Relaxed structures from a DFT study of atomic C adsorbed on Mo(110)

They can include metastable forms and reference structures, such as a clean host or a free molecule. Learned potentials proposed many of the starting structures, and made any amorphous part.

A slab (CMo64), relaxed in rev-vdW-DF2 with the first 32 atoms held:
65
Lattice="10.9074 0 0 -3.6358 10.2836 0 0 0 20" pbc="T T F"
Mo 0 0 6
Mo 2.727 0 6
Mo 5.454 0 6
Mo 8.181 0 6
Mo -0.909 2.571 6
Mo 1.818 2.571 6
Mo 4.545 2.571 6
Mo 7.272 2.571 6
Mo -1.818 5.142 6
Mo 0.909 5.142 6
Mo 3.636 5.142 6
Mo 6.363 5.142 6
Mo -2.727 7.713 6
Mo 0 7.713 6
Mo 2.727 7.713 6
Mo 5.454 7.713 6
Mo 0.909 1.285 8.226
Mo 3.636 1.285 8.226
Mo 6.363 1.285 8.226
Mo 9.089 1.285 8.226
Mo 0 3.856 8.226
Mo 2.727 3.856 8.226
Mo 5.454 3.856 8.226
Mo 8.181 3.856 8.226
Mo -0.909 6.427 8.226
Mo 1.818 6.427 8.226
Mo 4.545 6.427 8.226
Mo 7.272 6.427 8.226
Mo -1.818 8.998 8.226
Mo 0.909 8.998 8.226
Mo 3.636 8.998 8.226
Mo 6.363 8.998 8.226
Mo -0.882 2.609 10.42
Mo 0.909 5.142 10.449
Mo 2.7 7.675 10.42
Mo 2.727 0 10.45
Mo 8.181 0 10.471
Mo 10.899 0.018 10.481
Mo 1.839 2.567 10.46
Mo 4.568 2.554 10.468
Mo 7.292 2.569 10.481
Mo 3.647 5.123 10.46
Mo 6.363 5.142 10.45
Mo 9.079 5.16 10.46
Mo -0.021 7.717 10.46
Mo 5.434 7.715 10.481
Mo 8.157 7.729 10.468
Mo 1.827 10.266 10.481
Mo 6.436 1.234 12.603
Mo 1.014 1.295 12.613
Mo 3.66 1.283 12.616
Mo 9.302 1.586 12.638
Mo 2.756 3.836 12.616
Mo 5.464 3.835 12.616
Mo 0.048 3.924 12.596
Mo 8.155 3.959 12.612
Mo 4.572 6.325 12.613
Mo -0.938 6.448 12.616
Mo 1.77 6.36 12.596
Mo 7.262 6.449 12.616
Mo 3.423 8.697 12.638
Mo -1.841 9.001 12.616
Mo 0.804 8.989 12.613
Mo 6.29 9.05 12.603
C 8.181 0 13.064

A slab (CMo64), relaxed in rev-vdW-DF2 with the first 32 atoms held:
65
Lattice="10.9074 0 0 -3.6358 10.2836 0 0 0 20" pbc="T T F"
Mo 0 0 6
Mo 2.727 0 6
Mo 5.454 0 6
Mo 8.181 0 6
Mo -0.909 2.571 6
Mo 1.818 2.571 6
Mo 4.545 2.571 6
Mo 7.272 2.571 6
Mo -1.818 5.142 6
Mo 0.909 5.142 6
Mo 3.636 5.142 6
Mo 6.363 5.142 6
Mo -2.727 7.713 6
Mo 0 7.713 6
Mo 2.727 7.713 6
Mo 5.454 7.713 6
Mo 0.909 1.285 8.226
Mo 3.636 1.285 8.226
Mo 6.363 1.285 8.226
Mo 9.089 1.285 8.226
Mo 0 3.856 8.226
Mo 2.727 3.856 8.226
Mo 5.454 3.856 8.226
Mo 8.181 3.856 8.226
Mo -0.909 6.427 8.226
Mo 1.818 6.427 8.226
Mo 4.545 6.427 8.226
Mo 7.272 6.427 8.226
Mo -1.818 8.998 8.226
Mo 0.909 8.998 8.226
Mo 3.636 8.998 8.226
Mo 6.363 8.998 8.226
Mo 8.208 0.039 10.42
Mo -0.909 2.571 10.449
Mo 0.882 5.103 10.42
Mo 1.829 2.552 10.459
Mo 4.545 2.571 10.451
Mo 7.261 2.59 10.459
Mo 3.616 5.144 10.481
Mo 9.068 5.146 10.459
Mo 6.339 5.159 10.469
Mo -2.727 7.713 10.451
Mo 0.009 7.694 10.481
Mo 2.727 7.713 10.47
Mo 5.445 7.731 10.481
Mo -3.615 10.28 10.459
Mo -0.885 10.267 10.469
Mo 1.838 10.281 10.481
Mo 0.939 1.264 12.615
Mo 3.647 1.264 12.616
Mo 6.337 1.388 12.612
Mo 9.137 1.353 12.595
Mo -0.048 3.789 12.595
Mo 2.752 3.754 12.612
Mo 5.443 3.878 12.616
Mo 8.15 3.878 12.615
Mo 1.606 6.127 12.639
Mo -1.014 6.417 12.612
Mo 7.247 6.43 12.616
Mo 4.472 6.479 12.604
Mo 0.982 8.947 12.604
Mo -1.794 8.995 12.616
Mo 6.467 9.008 12.612
Mo 3.848 9.298 12.639
C 2.727 7.713 13.074
